Relaxed structures from a DFT study of Ta(NtBu)(NEt2)3 adsorbed on TiN(111), with a full layer of NH in the places of the next N

They can include metastable forms and reference structures, such as a clean host or a free molecule. Learned potentials proposed many of the starting structures, and made any amorphous part.

A slab (C16H58N80O19TaTi76), relaxed in r2SCAN+rVV10 with the first 76 atoms held:
250
Lattice="13.0203 0 0 -6.5102 11.2759 0 0 0 34" pbc="T T F"
O 1.713 0.198 5
O 6.853 0.791 5
O 11.992 1.385 5
O 4.112 1.978 5
O 9.251 2.572 5
O 1.371 3.165 5
O 6.51 3.759 5
O -1.371 4.352 5
O 3.769 4.946 5
O 8.909 5.539 5
O 1.028 6.133 5
O 6.168 6.726 5
O -1.713 7.319 5
O 3.426 7.913 5
O -4.454 8.506 5
O 0.685 9.1 5
O 5.825 9.693 5
O -2.056 10.287 5
O 3.084 10.88 5
Ti 3.426 0.396 5.95
Ti 8.566 0.989 5.95
Ti 0.685 1.583 5.95
Ti 5.825 2.176 5.95
Ti 10.964 2.769 5.95
Ti 3.084 3.363 5.95
Ti 8.223 3.957 5.95
Ti 0.343 4.55 5.95
Ti 5.482 5.143 5.95
Ti -2.398 5.737 5.95
Ti 2.741 6.33 5.95
Ti 7.881 6.924 5.95
Ti 0 7.517 5.95
Ti 5.14 8.111 5.95
Ti -2.741 8.704 5.95
Ti 2.398 9.298 5.95
Ti -5.482 9.891 5.95
Ti -0.343 10.485 5.95
Ti 4.797 11.078 5.95
N 0 0 7.17
N 5.14 0.594 7.17
N 10.279 1.187 7.17
N 2.398 1.78 7.17
N 7.538 2.374 7.17
N -0.343 2.967 7.17
N 4.797 3.561 7.17
N 9.937 4.154 7.17
N 2.056 4.748 7.17
N 7.195 5.341 7.17
N -0.685 5.935 7.17
N 4.454 6.528 7.17
N -3.426 7.122 7.17
N 1.713 7.715 7.17
N 6.853 8.309 7.17
N -1.028 8.902 7.17
N 4.112 9.495 7.17
N -3.769 10.089 7.17
N 1.371 10.682 7.17
Ti 1.713 0.198 8.389
Ti 6.853 0.791 8.389
Ti 11.992 1.385 8.389
Ti 4.112 1.978 8.389
Ti 9.251 2.572 8.389
Ti 1.371 3.165 8.389
Ti 6.51 3.759 8.389
Ti -1.371 4.352 8.389
Ti 3.769 4.946 8.389
Ti 8.909 5.539 8.389
Ti 1.028 6.133 8.389
Ti 6.168 6.726 8.389
Ti -1.713 7.319 8.389
Ti 3.426 7.913 8.389
Ti -4.454 8.506 8.389
Ti 0.685 9.1 8.389
Ti 5.825 9.693 8.389
Ti -2.056 10.287 8.389
Ti 3.084 10.88 8.389
N 3.427 0.397 9.609
N 8.567 0.989 9.61
N 0.686 1.583 9.61
N 5.825 2.177 9.61
N 10.965 2.77 9.61
N 3.084 3.363 9.61
N 8.223 3.957 9.61
N 0.343 4.55 9.61
N 5.483 5.143 9.61
N -2.398 5.737 9.61
N 2.741 6.33 9.61
N 7.882 6.923 9.609
N 0 7.517 9.61
N 5.14 8.111 9.61
N -2.74 8.704 9.608
N 2.4 9.298 9.609
N -5.482 9.892 9.609
N -0.342 10.486 9.609
N 4.798 11.078 9.609
Ti 0.002 0.001 10.83
Ti 5.141 0.594 10.831
Ti 10.281 1.184 10.829
Ti 2.401 1.781 10.832
Ti 7.54 2.374 10.831
Ti -0.34 2.968 10.833
Ti 4.799 3.561 10.833
Ti 9.937 4.156 10.832
Ti 2.058 4.748 10.835
Ti 7.197 5.341 10.834
Ti -0.684 5.933 10.834
Ti 4.455 6.53 10.829
Ti -3.424 7.123 10.831
Ti 1.715 7.715 10.829
Ti 6.855 8.309 10.828
Ti -1.025 8.905 10.827
Ti 4.113 9.497 10.836
Ti -3.766 10.089 10.829
Ti 1.373 10.682 10.832
N 1.715 0.198 12.047
N 6.854 0.792 12.05
N 11.993 1.382 12.049
N 9.249 2.572 12.047
N 6.167 6.728 12.047
N -1.713 7.319 12.048
N -4.454 8.507 12.047
N 0.686 9.1 12.048
N -2.055 10.287 12.048
N 4.113 1.979 12.052
N 1.372 3.167 12.055
N 6.511 3.756 12.052
N -1.37 4.355 12.053
N 3.769 4.945 12.051
N 8.91 5.538 12.054
N 1.028 6.132 12.052
N 3.426 7.912 12.05
N 5.826 9.695 12.051
N 3.086 10.881 12.054
Ti 3.429 0.395 13.28
Ti 8.572 0.985 13.281
Ti 0.689 1.585 13.28
Ti 5.828 2.177 13.288
Ti 10.965 2.772 13.267
Ti 3.082 3.361 13.288
Ti 8.219 3.957 13.292
Ti 0.341 4.549 13.296
Ti 5.476 5.142 13.277
Ti -2.404 5.733 13.294
Ti 2.741 6.334 13.282
Ti 7.883 6.925 13.279
Ti 0.001 7.521 13.278
Ti 5.145 8.108 13.281
Ti -2.738 8.707 13.275
Ti 2.401 9.299 13.282
Ti -5.48 9.89 13.277
Ti -0.343 10.486 13.277
Ti 4.8 11.084 13.296
N 7.191 5.345 14.341
N -0.686 5.941 14.348
N 4.113 9.493 14.347
N 1.369 10.681 14.35
N 0.005 0.002 14.355
N 5.142 0.592 14.356
N 10.282 1.192 14.358
N 2.401 1.776 14.354
N 7.542 2.371 14.357
N -0.346 2.964 14.35
N 4.796 3.562 14.357
N 9.935 4.15 14.359
N 2.056 4.749 14.361
N 4.456 6.528 14.356
N -3.424 7.127 14.351
N 1.713 7.717 14.356
N 6.855 8.307 14.355
N -1.027 8.902 14.354
N -3.768 10.089 14.353
H 5.143 0.592 15.371
H 10.292 1.265 15.371
H 2.416 1.749 15.368
H 7.584 2.315 15.369
H -0.401 2.904 15.361
H 4.809 3.561 15.371
H 9.922 4.074 15.373
H 2.081 4.767 15.375
H 7.147 5.384 15.351
H -0.694 5.97 15.359
H 4.46 6.524 15.371
H -3.414 7.172 15.364
H 1.713 7.718 15.371
H 6.866 8.311 15.37
H -1.031 8.904 15.368
H 4.125 9.48 15.359
H -3.76 10.084 15.367
H 1.334 10.661 15.363
H -6.43 11.269 15.366
H 8.796 5.693 16.623
H 7.081 3.792 16.724
H -0.069 4.432 16.741
H 9.161 0.085 16.791
H 5.145 11.112 16.829
H 1.309 2.819 16.993
H -1.743 4.873 17.01
H 0.377 1.393 17.443
H -0.171 6.774 17.413
H 7.636 6.755 17.445
H 4.21 9.717 17.371
H 8.17 1.35 17.502
C -0.793 4.705 17.522
H 5.945 4.85 17.579
C 8.441 6.029 17.599
C 8.799 0.492 17.746
C 6.777 4.151 17.709
C 4.942 10.464 17.684
C 1.015 2.189 17.835
H 0.61 10.414 17.838
H 5.859 9.933 17.95
H -3.753 6.528 18.113
H 1.922 1.739 18.246
C -0.339 6.008 18.177
H 6.425 3.298 18.295
N -0.974 3.591 18.448
C 7.956 4.828 18.421
N 9.92 0.992 18.533
N 9.035 3.888 18.542
C 1.459 10.707 18.461
H 0.597 5.885 18.728
H 2.039 9.805 18.668
C 0.278 2.991 18.905
H -1.095 6.381 18.87
C 4.423 11.269 18.869
Ta 10.335 2.831 19.153
H 11.776 0.513 19.349
H 0.946 3.768 19.303
H 1.075 11.09 19.409
H 4.041 10.575 19.633
H 6.665 5.99 19.736
H 0.058 2.34 19.761
C 7.507 5.296 19.811
H 8.327 5.801 20.325
H 7.201 4.438 20.414
H -2.39 5.437 20.507
H 7.796 1.726 21.218
N 10.359 2.773 21.172
H -0.858 4.85 21.154
H 10.071 0.703 21.273
C -1.883 5.112 21.419
C 9.852 1.592 21.869
C 10.416 3.936 22.049
H -1.861 5.959 22.108
C 8.352 1.629 22.154
H 9.406 4.256 22.346
H 8.031 0.711 22.652
H 10.402 1.475 22.815
H 8.081 2.468 22.796
H -2.087 3.65 22.978

The free adsorbate (C16H39N4Ta), relaxed in r2SCAN+rVV10:
60
C16H39N4Ta
Ta -0.067 -0.093 0.092
C 1.426 2.897 -2.112
C 1.972 2.196 -0.861
C 3.34 1.58 -1.181
C 2.117 3.215 0.276
N 1.061 1.164 -0.46
H 1.286 2.173 -2.917
H 2.114 3.673 -2.455
H 0.462 3.359 -1.897
H 3.246 0.843 -1.98
H 3.749 1.08 -0.301
H 4.047 2.35 -1.499
H 2.51 2.729 1.171
H 1.143 3.643 0.521
H 2.795 4.024 -0.007
C -3.617 2.196 -0.486
C -2.351 1.641 -1.128
N -1.895 0.385 -0.546
C -2.855 -0.712 -0.611
C -3.282 -1.09 -2.024
H -3.487 2.304 0.593
H -4.482 1.554 -0.661
H -3.849 3.177 -0.903
H -1.539 2.36 -1.012
H -2.514 1.53 -2.21
H -3.741 -0.488 -0.001
H -2.398 -1.596 -0.143
H -3.846 -0.287 -2.5
H -3.919 -1.976 -2.007
H -2.405 -1.303 -2.639
C -0.722 -3.983 -0.96
C 0.072 -3.053 -0.048
N 0.536 -1.829 -0.693
C 1.569 -2.02 -1.704
C 2.937 -2.365 -1.123
H -1.099 -4.839 -0.397
H -0.107 -4.37 -1.773
H -1.571 -3.459 -1.403
H 0.915 -3.604 0.393
H -0.558 -2.773 0.808
H 1.264 -2.799 -2.415
H 1.646 -1.094 -2.276
H 2.918 -3.306 -0.569
H 3.678 -2.465 -1.919
H 3.263 -1.575 -0.443
C 2.383 -0.131 2.562
C 0.989 0.257 3.023
N -0.045 -0.191 2.096
C -1.297 -0.545 2.754
C -2.03 0.644 3.365
H 3.138 0.231 3.263
H 2.593 0.298 1.58
H 2.472 -1.216 2.481
H 0.943 1.345 3.174
H 0.797 -0.198 4.005
H -1.962 -1.029 2.027
H -1.1 -1.3 3.532
H -2.97 0.332 3.824
H -1.423 1.126 4.134
H -2.248 1.382 2.59

A slab (C16H58N80O19TaTi76), relaxed in rev-vdW-DF2 with the first 76 atoms held:
250
Lattice="13.0385 0 0 -6.5193 11.2917 0 0 0 34.0476" pbc="T T F"
O 1.715 0.198 5.007
O 6.863 0.792 5.007
O 12.009 1.387 5.007
O 4.118 1.981 5.007
O 9.264 2.576 5.007
O 1.373 3.169 5.007
O 6.519 3.764 5.007
O -1.373 4.358 5.007
O 3.774 4.953 5.007
O 8.921 5.547 5.007
O 1.029 6.142 5.007
O 6.177 6.735 5.007
O -1.715 7.329 5.007
O 3.431 7.924 5.007
O -4.46 8.518 5.007
O 0.686 9.113 5.007
O 5.833 9.707 5.007
O -2.059 10.301 5.007
O 3.088 10.895 5.007
Ti 3.431 0.397 5.958
Ti 8.578 0.99 5.958
Ti 0.686 1.585 5.958
Ti 5.833 2.179 5.958
Ti 10.979 2.773 5.958
Ti 3.088 3.368 5.958
Ti 8.234 3.962 5.958
Ti 0.344 4.556 5.958
Ti 5.49 5.15 5.958
Ti -2.401 5.745 5.958
Ti 2.745 6.339 5.958
Ti 7.892 6.934 5.958
Ti 0 7.527 5.958
Ti 5.147 8.122 5.958
Ti -2.745 8.716 5.958
Ti 2.401 9.311 5.958
Ti -5.49 9.905 5.958
Ti -0.344 10.5 5.958
Ti 4.804 11.094 5.958
N 0 0 7.18
N 5.147 0.595 7.18
N 10.293 1.189 7.18
N 2.401 1.782 7.18
N 7.549 2.377 7.18
N -0.344 2.971 7.18
N 4.804 3.566 7.18
N 9.951 4.16 7.18
N 2.059 4.755 7.18
N 7.205 5.348 7.18
N -0.686 5.943 7.18
N 4.46 6.537 7.18
N -3.431 7.132 7.18
N 1.715 7.726 7.18
N 6.863 8.321 7.18
N -1.029 8.915 7.18
N 4.118 9.508 7.18
N -3.774 10.103 7.18
N 1.373 10.697 7.18
Ti 1.715 0.198 8.401
Ti 6.863 0.792 8.401
Ti 12.009 1.387 8.401
Ti 4.118 1.981 8.401
Ti 9.264 2.576 8.401
Ti 1.373 3.169 8.401
Ti 6.519 3.764 8.401
Ti -1.373 4.358 8.401
Ti 3.774 4.953 8.401
Ti 8.921 5.547 8.401
Ti 1.029 6.142 8.401
Ti 6.177 6.735 8.401
Ti -1.715 7.329 8.401
Ti 3.431 7.924 8.401
Ti -4.46 8.518 8.401
Ti 0.686 9.113 8.401
Ti 5.833 9.707 8.401
Ti -2.059 10.301 8.401
Ti 3.088 10.895 8.401
N 3.431 0.397 9.622
N 8.578 0.991 9.622
N 0.687 1.585 9.623
N 5.834 2.18 9.622
N 10.98 2.774 9.623
N 3.089 3.368 9.623
N 8.235 3.963 9.623
N 0.344 4.557 9.623
N 5.491 5.151 9.624
N -2.402 5.745 9.623
N 2.745 6.34 9.623
N 7.892 6.933 9.623
N 0.001 7.528 9.623
N 5.147 8.122 9.623
N -2.744 8.716 9.622
N 2.402 9.311 9.623
N -5.49 9.905 9.623
N -0.342 10.5 9.622
N 4.805 11.094 9.622
Ti 0.001 0.001 10.848
Ti 5.148 0.595 10.845
Ti 10.295 1.188 10.846
Ti 2.403 1.784 10.849
Ti 7.55 2.378 10.849
Ti -0.34 2.971 10.846
Ti 4.805 3.567 10.847
Ti 9.951 4.161 10.849
Ti 2.061 4.755 10.849
Ti -0.684 5.945 10.847
Ti 4.463 6.538 10.847
Ti -3.431 7.132 10.849
Ti 1.717 7.726 10.85
Ti 6.863 8.321 10.849
Ti -1.028 8.915 10.847
Ti 4.119 9.508 10.846
Ti -3.774 10.103 10.845
Ti 1.374 10.698 10.845
Ti 7.207 5.349 10.851
N 1.715 0.198 12.067
N 6.863 0.793 12.064
N 12.011 1.387 12.066
N 4.119 1.982 12.065
N 9.263 2.576 12.067
N 1.372 3.169 12.068
N 6.521 3.765 12.069
N -1.371 4.359 12.063
N 3.776 4.953 12.067
N 8.921 5.546 12.07
N 1.029 6.143 12.068
N 6.177 6.736 12.068
N -1.713 7.33 12.067
N 3.433 7.924 12.066
N -4.461 8.519 12.066
N 0.686 9.113 12.066
N 5.834 9.706 12.066
N -2.058 10.303 12.063
N 3.089 10.895 12.063
Ti 3.434 0.394 13.292
Ti 8.58 0.993 13.295
Ti 0.686 1.587 13.307
Ti 5.831 2.18 13.297
Ti 10.98 2.769 13.291
Ti 3.089 3.367 13.297
Ti 8.237 3.963 13.309
Ti 0.343 4.557 13.297
Ti 5.489 5.151 13.298
Ti -2.4 5.748 13.297
Ti 2.746 6.34 13.298
Ti 7.893 6.934 13.302
Ti -0.001 7.527 13.308
Ti 5.147 8.122 13.301
Ti -2.744 8.72 13.29
Ti 2.404 9.315 13.294
Ti -5.487 9.905 13.3
Ti -0.339 10.502 13.295
Ti 4.807 11.091 13.291
N 0.001 -0.001 14.38
N 5.148 0.594 14.381
N 10.295 1.187 14.376
N 2.405 1.782 14.376
N 7.548 2.375 14.379
N -0.348 2.973 14.38
N 4.803 3.565 14.383
N 9.957 4.16 14.373
N 2.06 4.754 14.376
N 7.206 5.349 14.387
N -0.688 5.941 14.388
N 4.46 6.537 14.384
N -3.429 7.136 14.375
N 1.718 7.728 14.372
N 6.864 8.32 14.385
N -1.031 8.918 14.375
N 4.118 9.51 14.382
N -3.771 10.103 14.381
N 1.374 10.698 14.381
H 5.149 0.586 15.405
H 10.299 1.147 15.399
H 2.434 1.758 15.398
H 7.531 2.345 15.402
H -0.375 3.001 15.403
H 4.811 3.572 15.407
H 10.017 4.144 15.392
H 2.067 4.736 15.399
H 7.185 5.366 15.411
H -0.685 5.901 15.413
H 4.459 6.535 15.408
H -3.407 7.158 15.398
H 1.751 7.753 15.393
H 6.859 8.321 15.409
H -1.053 8.95 15.397
H 4.121 9.512 15.407
H -3.764 10.102 15.406
H 1.374 10.698 15.405
H 6.501 11.277 15.403
H 0.013 7.709 16.731
H 0.981 2.24 16.862
H 9.579 5.502 16.857
H 9.941 2.66 17.014
H 2.158 6.31 16.953
H 8.415 3.572 17.057
H 1.304 3.935 17.229
H 3.376 2.59 17.412
H 0.876 9.079 17.49
H 0.157 0.311 17.579
H 11.563 1.016 17.661
C 1.251 2.934 17.682
C 9.088 2.937 17.653
H -2.422 6.643 17.721
C 0.263 8.184 17.691
H 8.246 7.351 17.844
H 2.988 7.665 17.77
H 8.538 2.02 17.916
C -3.201 5.88 17.866
C 2.343 6.784 17.929
C 2.631 2.552 18.224
H -0.673 8.504 18.176
C 12.395 0.622 18.267
C 8.594 6.524 18.484
H 2.648 1.532 18.638
H 7.761 5.811 18.578
H 2.885 6.065 18.563
C 1.012 7.186 18.593
N 0.184 2.97 18.685
N -2.611 4.816 18.679
N 0.193 6.016 18.768
H 5.527 11.013 18.794
C 9.568 3.651 18.915
H 2.948 3.249 19.014
C -0.151 1.669 19.27
Ta -0.752 4.615 19.37
H 10.133 2.927 19.536
H 8.695 3.937 19.534
H 8.816 6.928 19.483
H 0.717 1.258 19.824
H 1.88 8.767 19.835
H -0.929 1.829 20.038
C 1.293 7.842 19.957
H 0.345 8.092 20.457
H 1.855 7.157 20.607
H 1.856 4.74 20.739
N -0.832 4.59 21.396
H 1.546 3.171 21.52
H 10.119 4.35 21.46
H -2.491 6.819 21.557
C 1.615 4.255 21.698
C -2.111 4.748 22.092
C 0.315 4.797 22.279
H 2.45 4.443 22.388
H 0.447 5.872 22.518
C -2.45 6.195 22.464
H -2.098 4.126 23.011
H -3.429 6.248 22.966
H -1.701 6.628 23.142
H 0.112 4.289 23.243

A slab (C16H58N80O19TaTi76), relaxed in vdW-DF2 with the first 76 atoms held:
250
Lattice="13.3432 0 0 -6.6716 11.5556 0 0 0 34.8432" pbc="T T F"
O 1.756 0.203 5.124
O 7.023 0.811 5.124
O 12.289 1.419 5.124
O 4.214 2.027 5.124
O 9.48 2.636 5.124
O 1.405 3.243 5.124
O 6.671 3.852 5.124
O -1.405 4.46 5.124
O 3.862 5.069 5.124
O 9.13 5.676 5.124
O 1.054 6.285 5.124
O 6.321 6.893 5.124
O -1.756 7.5 5.124
O 3.511 8.109 5.124
O -4.564 8.717 5.124
O 0.702 9.326 5.124
O 5.97 9.933 5.124
O -2.107 10.542 5.124
O 3.16 11.15 5.124
Ti 3.511 0.406 6.098
Ti 8.778 1.014 6.098
Ti 0.702 1.622 6.098
Ti 5.97 2.23 6.098
Ti 11.236 2.838 6.098
Ti 3.16 3.446 6.098
Ti 8.427 4.055 6.098
Ti 0.351 4.663 6.098
Ti 5.618 5.271 6.098
Ti -2.457 5.879 6.098
Ti 2.809 6.487 6.098
Ti 8.076 7.096 6.098
Ti 0 7.703 6.098
Ti 5.267 8.312 6.098
Ti -2.809 8.92 6.098
Ti 2.458 9.529 6.098
Ti -5.618 10.136 6.098
Ti -0.352 10.745 6.098
Ti 4.916 11.353 6.098
N 0 0 7.348
N 5.268 0.609 7.348
N 10.534 1.216 7.348
N 2.458 1.824 7.348
N 7.725 2.433 7.348
N -0.352 3.041 7.348
N 4.916 3.649 7.348
N 10.183 4.257 7.348
N 2.107 4.866 7.348
N 7.373 5.473 7.348
N -0.702 6.082 7.348
N 4.564 6.69 7.348
N -3.511 7.299 7.348
N 1.756 7.906 7.348
N 7.023 8.515 7.348
N -1.054 9.123 7.348
N 4.214 9.73 7.348
N -3.862 10.339 7.348
N 1.405 10.947 7.348
Ti 1.756 0.203 8.597
Ti 7.023 0.811 8.597
Ti 12.289 1.419 8.597
Ti 4.214 2.027 8.597
Ti 9.48 2.636 8.597
Ti 1.405 3.243 8.597
Ti 6.671 3.852 8.597
Ti -1.405 4.46 8.597
Ti 3.862 5.069 8.597
Ti 9.13 5.676 8.597
Ti 1.054 6.285 8.597
Ti 6.321 6.893 8.597
Ti -1.756 7.5 8.597
Ti 3.511 8.109 8.597
Ti -4.564 8.717 8.597
Ti 0.702 9.326 8.597
Ti 5.97 9.933 8.597
Ti -2.107 10.542 8.597
Ti 3.16 11.15 8.597
N 3.511 0.406 9.847
N 8.778 1.014 9.847
N 0.703 1.622 9.847
N 5.97 2.231 9.847
N 11.236 2.839 9.847
N 3.16 3.446 9.847
N 8.427 4.055 9.848
N 0.352 4.663 9.847
N 5.619 5.271 9.848
N -2.458 5.879 9.847
N 2.809 6.488 9.847
N 8.076 7.095 9.848
N 0.001 7.704 9.847
N 5.267 8.312 9.847
N -2.809 8.92 9.846
N 2.458 9.528 9.847
N -5.618 10.136 9.847
N -0.351 10.745 9.846
N 4.916 11.353 9.847
Ti 0.001 0.001 11.102
Ti 5.267 0.609 11.098
Ti 10.534 1.215 11.1
Ti 2.459 1.825 11.102
Ti 7.726 2.433 11.103
Ti -0.349 3.04 11.099
Ti 4.916 3.65 11.1
Ti 10.182 4.258 11.101
Ti 2.109 4.866 11.103
Ti 7.375 5.474 11.104
Ti -0.7 6.083 11.099
Ti 4.567 6.691 11.101
Ti -3.512 7.299 11.101
Ti 1.756 7.907 11.102
Ti 7.022 8.516 11.102
Ti -1.053 9.124 11.1
Ti 4.215 9.73 11.1
Ti -3.863 10.339 11.098
Ti 1.406 10.948 11.098
N 1.755 0.203 12.346
N 7.022 0.811 12.344
N 12.291 1.419 12.345
N 4.214 2.028 12.345
N 9.479 2.636 12.347
N 1.404 3.243 12.347
N 6.672 3.853 12.348
N -1.404 4.461 12.341
N 3.863 5.069 12.346
N 9.129 5.676 12.349
N 1.052 6.285 12.347
N 6.32 6.893 12.348
N -1.754 7.501 12.345
N 3.513 8.109 12.345
N -4.566 8.718 12.345
N 0.702 9.326 12.345
N 5.969 9.933 12.346
N -2.107 10.543 12.342
N 3.16 11.15 12.344
Ti 3.513 0.404 13.61
Ti 8.78 1.016 13.614
Ti 0.701 1.624 13.621
Ti 5.966 2.231 13.612
Ti 11.235 2.835 13.606
Ti 3.159 3.445 13.614
Ti 8.429 4.056 13.624
Ti 0.35 4.664 13.614
Ti 5.615 5.27 13.614
Ti -2.457 5.883 13.612
Ti 2.81 6.488 13.613
Ti 8.076 7.096 13.617
Ti -0.001 7.703 13.621
Ti 5.266 8.312 13.619
Ti -2.809 8.923 13.606
Ti 2.459 9.532 13.61
Ti -5.616 10.136 13.614
Ti -0.348 10.747 13.612
Ti 4.918 11.351 13.609
N 0 0 14.694
N 5.267 0.608 14.694
N 10.535 1.216 14.692
N 2.459 1.823 14.692
N 7.723 2.43 14.691
N -0.357 3.042 14.691
N 4.914 3.648 14.697
N 10.189 4.258 14.688
N 2.107 4.865 14.691
N 7.374 5.474 14.701
N -0.704 6.081 14.7
N 4.563 6.689 14.698
N -3.51 7.302 14.688
N 1.757 7.909 14.686
N 7.024 8.514 14.699
N -1.056 9.127 14.688
N 4.213 9.732 14.697
N -3.861 10.339 14.695
N 1.405 10.948 14.696
H 5.268 0.604 15.714
H 10.546 1.194 15.711
H 2.478 1.807 15.71
H 7.706 2.409 15.709
H -0.382 3.061 15.71
H 4.915 3.648 15.718
H 10.238 4.254 15.705
H 2.117 4.855 15.71
H 7.353 5.488 15.721
H -0.705 6.053 15.721
H 4.558 6.687 15.718
H -3.494 7.32 15.706
H 1.78 7.924 15.702
H 7.023 8.514 15.719
H -1.072 9.149 15.706
H 4.214 9.736 15.717
H -3.855 10.338 15.715
H 1.406 10.946 15.716
H 6.663 11.539 15.712
H -0.065 7.88 17.131
H 0.875 2.196 17.304
H 9.575 5.666 17.258
H 2.046 6.378 17.326
H 9.849 2.764 17.396
H 8.383 3.75 17.447
H 1.128 3.912 17.56
H 13.069 0.391 17.838
H 3.237 2.636 17.89
H 0.83 9.19 17.927
H 11.492 1.167 18.034
C 9.03 3.099 18.037
H -2.56 6.718 17.98
C 1.093 2.949 18.073
C 0.193 8.315 18.098
C -3.388 6.047 18.215
H 2.909 7.686 18.159
H 8.443 2.224 18.333
C 2.245 6.827 18.302
H 8.511 7.668 18.269
C 12.325 0.706 18.573
H -0.728 8.647 18.584
C 2.48 2.652 18.682
H 2.763 6.088 18.919
C 8.834 6.845 18.914
N -2.832 4.937 19.027
C 0.914 7.259 18.98
N -0.019 3.008 19.055
N 0.048 6.099 19.124
H 7.957 6.227 19.121
H 5.288 11.363 19.078
H 2.508 1.683 19.187
C 9.571 3.815 19.29
H 2.759 3.423 19.405
C -0.42 1.689 19.606
Ta -0.943 4.704 19.73
H 10.092 3.077 19.915
H 8.726 4.169 19.898
H -4.154 7.265 19.859
H 0.436 1.208 20.102
H 1.838 8.771 20.277
H 12.185 1.862 20.397
C 1.219 7.874 20.374
H 0.287 8.147 20.877
H 1.75 7.156 21.002
H 1.728 4.677 21.245
N -1.044 4.676 21.79
H 10.193 4.54 21.858
H 1.286 3.139 21.999
H -2.629 6.996 21.959
C 1.41 4.21 22.18
C -2.336 4.901 22.489
C 0.111 4.836 22.709
H 2.211 4.348 22.91
H 0.293 5.898 22.929
C -2.617 6.375 22.859
H -2.353 4.29 23.403
H -3.589 6.463 23.352
H -1.86 6.772 23.538
H -0.144 4.358 23.666

The free adsorbate (C16H39N4Ta), relaxed in rev-vdW-DF2:
60
C16H39N4Ta
Ta -0.084 -0.078 0.087
C 1.427 2.914 -2.137
C 1.968 2.219 -0.873
C 3.342 1.599 -1.183
C 2.108 3.25 0.262
N 1.051 1.188 -0.468
H 1.29 2.18 -2.944
H 2.122 3.695 -2.484
H 0.454 3.383 -1.93
H 3.254 0.857 -1.989
H 3.748 1.095 -0.294
H 4.058 2.374 -1.5
H 2.501 2.769 1.169
H 1.126 3.684 0.502
H 2.791 4.064 -0.027
C -3.573 2.269 -0.403
C -2.375 1.661 -1.135
N -1.917 0.387 -0.578
C -2.881 -0.712 -0.661
C -3.245 -1.129 -2.087
H -3.345 2.409 0.665
H -4.472 1.641 -0.48
H -3.819 3.25 -0.834
H -1.528 2.358 -1.086
H -2.624 1.55 -2.209
H -3.802 -0.467 -0.096
H -2.451 -1.591 -0.143
H -3.775 -0.329 -2.622
H -3.903 -2.011 -2.073
H -2.335 -1.379 -2.654
C -0.661 -4.031 -0.917
C 0.097 -3.055 -0.013
N 0.539 -1.827 -0.679
C 1.555 -2.015 -1.716
C 2.927 -2.42 -1.174
H -1.022 -4.89 -0.331
H -0.02 -4.425 -1.718
H -1.526 -3.541 -1.386
H 0.955 -3.578 0.455
H -0.557 -2.773 0.833
H 1.215 -2.766 -2.454
H 1.647 -1.066 -2.264
H 2.898 -3.391 -0.658
H 3.655 -2.504 -1.996
H 3.294 -1.665 -0.463
C 2.367 -0.167 2.577
C 0.976 0.267 3.026
N -0.072 -0.168 2.101
C -1.321 -0.542 2.765
C -2.067 0.633 3.4
H 3.132 0.186 3.285
H 2.598 0.247 1.585
H 2.428 -1.264 2.511
H 0.959 1.366 3.163
H 0.768 -0.172 4.022
H -1.991 -1.029 2.034
H -1.109 -1.309 3.539
H -3.005 0.295 3.866
H -1.459 1.117 4.178
H -2.307 1.385 2.635

The free adsorbate (C16H39N4Ta), relaxed in vdW-DF2:
60
C16H39N4Ta
Ta -0.096 -0.057 -0.028
C 1.75 2.505 -2.56
C 1.921 2.297 -1.03
C 3.393 1.911 -0.718
C 1.555 3.607 -0.28
N 1.038 1.231 -0.59
H 1.998 1.586 -3.096
H 2.404 3.305 -2.921
H 0.716 2.769 -2.794
H 3.663 0.991 -1.241
H 3.521 1.745 0.355
H 4.079 2.703 -1.032
H 1.662 3.468 0.798
H 0.518 3.884 -0.487
H 2.204 4.43 -0.591
C -3.094 2.576 0.067
C -2.456 1.759 -1.078
N -1.982 0.421 -0.648
C -3.035 -0.622 -0.654
C -3.41 -1.127 -2.065
H -2.36 2.765 0.853
H -3.941 2.048 0.511
H -3.457 3.538 -0.306
H -1.603 2.31 -1.478
H -3.179 1.658 -1.897
H -3.936 -0.255 -0.142
H -2.688 -1.479 -0.061
H -3.822 -0.324 -2.678
H -4.162 -1.918 -2
H -2.527 -1.523 -2.571
C -0.752 -4.023 -1.098
C 0.08 -3.107 -0.175
N 0.531 -1.841 -0.806
C 1.61 -2.013 -1.809
C 3.003 -2.257 -1.188
H -1.062 -4.92 -0.556
H -0.179 -4.344 -1.969
H -1.646 -3.507 -1.454
H 0.942 -3.669 0.213
H -0.526 -2.86 0.705
H 1.365 -2.841 -2.487
H 1.645 -1.111 -2.422
H 3.022 -3.164 -0.58
H 3.755 -2.367 -1.974
H 3.285 -1.414 -0.554
C 2.165 -0.635 3.165
C 1.088 0.427 2.856
N -0.012 -0.096 2.01
C -1.099 -0.749 2.779
C -2.087 0.244 3.427
H 2.941 -0.22 3.813
H 2.634 -0.978 2.239
H 1.734 -1.504 3.669
H 1.551 1.267 2.336
H 0.683 0.819 3.797
H -1.666 -1.412 2.111
H -0.671 -1.404 3.55
H -2.854 -0.293 3.991
H -1.576 0.92 4.115
H -2.576 0.846 2.658
